Relaxed surfaces of MgAlCH (P3m1)

Miller indices refer to the conventional cell with roughly a = 3.3 Å, c = 4.4 Å. A slab's termination, or an adsorbate's site, needn't be the most stable one. Unless it was free, the lattice is the bulk crystal's, which may come from another functional.

A (0001) slab (6 Al, 6 C, 6 H and 6 Mg atoms), relaxed in r2SCAN with the first 10 atoms held:
24
Lattice="3.2522 0 0 0 5.6329 0 0 0 29.2313" pbc="T T F"
H 0 1.878 12.13
H 1.626 4.694 12.13
Al 0 1.878 13.9
Al 1.626 4.694 13.9
C 1.626 0.939 14.583
C 0 3.755 14.583
Mg 0 0 15.861
Mg 1.626 2.816 15.861
H 0 1.878 17.101
H 1.626 4.694 17.101
H 1.626 4.57 7.137
Al 1.626 4.646 8.731
Al 0 1.902 9.002
C 1.626 0.932 9.538
C 0 3.743 9.63
Mg 0 5.577 10.784
Mg 1.626 2.873 10.888
Al 0 1.91 18.821
Al 1.626 4.671 18.89
C 1.626 0.939 19.463
C 0 3.764 19.638
Mg 0 0.128 20.745
Mg 1.626 2.66 20.882
H 0 1.722 21.974

A (01-13) slab (8 Al, 8 C, 8 H and 8 Mg atoms), relaxed in r2SCAN with the first 12 atoms held:
32
Lattice="3.2522 0 0 -1.6261 9.8029 0 0 0 25.6471" pbc="T T F"
C 1.626 3.312 11.234
Al 0 2.156 11.347
H 0 8.634 11.444
Mg 1.626 7.196 12.037
C 0 5.739 12.662
Al 1.626 4.584 12.775
H 0 1.259 12.872
Mg 0 9.624 13.465
C 1.626 8.167 14.09
Al 0 7.011 14.203
H 1.626 3.687 14.3
Mg 0 2.249 14.893
H 1.626 1.36 7.254
Mg 0 0.178 7.722
C 0 8.31 8.347
Al 1.626 7.391 8.625
H 0 3.784 8.702
Mg 1.626 2.465 9.073
H 1.626 6.149 9.829
C 0 0.875 9.852
Al 0 9.59 9.941
Mg 0 4.693 10.511
C 1.626 0.803 15.583
H 0 6.022 15.654
Al 1.626 9.42 15.673
Mg 1.626 4.813 16.218
Al 1.626 2.155 17.001
C 0 3.229 17.045
H 1.626 8.525 17.189
Mg 0 7.209 17.904
C 1.626 5.782 18.269
Al 0 4.709 18.385
